Relaxed crystal structures

AgMg2AlS4 (Pmn21), relaxed in r2SCAN:
{"group": "Pmn2_1", "cell": {"a": 8.053, "b": 6.762, "c": 6.476}, "sites": [["Ag", "2a", 0, 0.1613, 0.5], ["Al", "2a", 0, 0.8229, -0.0029], ["Mg", "4b", 0.2483, 0.327, -0.0024], ["S", "2a", 0, 0.8085, 0.3453], ["S", "2a", 0, 0.1421, 0.8953], ["S", "4b", 0.2708, 0.33, 0.376]]}

NaAgAl2S4 (I-4), relaxed in r2SCAN:
{"group": "I-4", "cell": {"a": 5.951, "c": 9.91}, "sites": [["Ag", "2a", 0, 0, 0], ["Na", "2c", 0, 0.5, 0.25], ["Al", "2b", 0, 0, 0.5], ["Al", "2d", 0, 0.5, 0.75], ["S", "8g", 0.3051, 0.2432, 0.1211]]}

NaAgAl2S4 (Pc), relaxed in r2SCAN:
{"group": "Pn", "cell": {"a": 8.337, "b": 6.611, "c": 6.434, "beta": 89.85}, "sites": [["Ag", "2a", 0, 0.1717, 0.5], ["Na", "2a", 0.239, 0.3248, -0.0058], ["Al", "2a", -0.0074, 0.8191, 0.0023], ["Al", "2a", 0.7433, 0.3128, 0.0041], ["S", "2a", 0.0217, 0.8082, 0.3512], ["S", "2a", 0.9612, 0.1421, 0.8958], ["S", "2a", 0.2677, 0.3558, 0.4166], ["S", "2a", 0.723, 0.2874, 0.3537]]}

AgMg2AlS4 (I-4), relaxed in r2SCAN:
{"group": "I-4", "cell": {"a": 5.574, "c": 11.309}, "sites": [["Ag", "2a", 0, 0, 0], ["Mg", "2c", 0, 0.5, 0.25], ["Mg", "2b", 0, 0, 0.5], ["Al", "2d", 0, 0.5, 0.75], ["S", "8g", 0.2741, 0.2436, 0.1346]]}
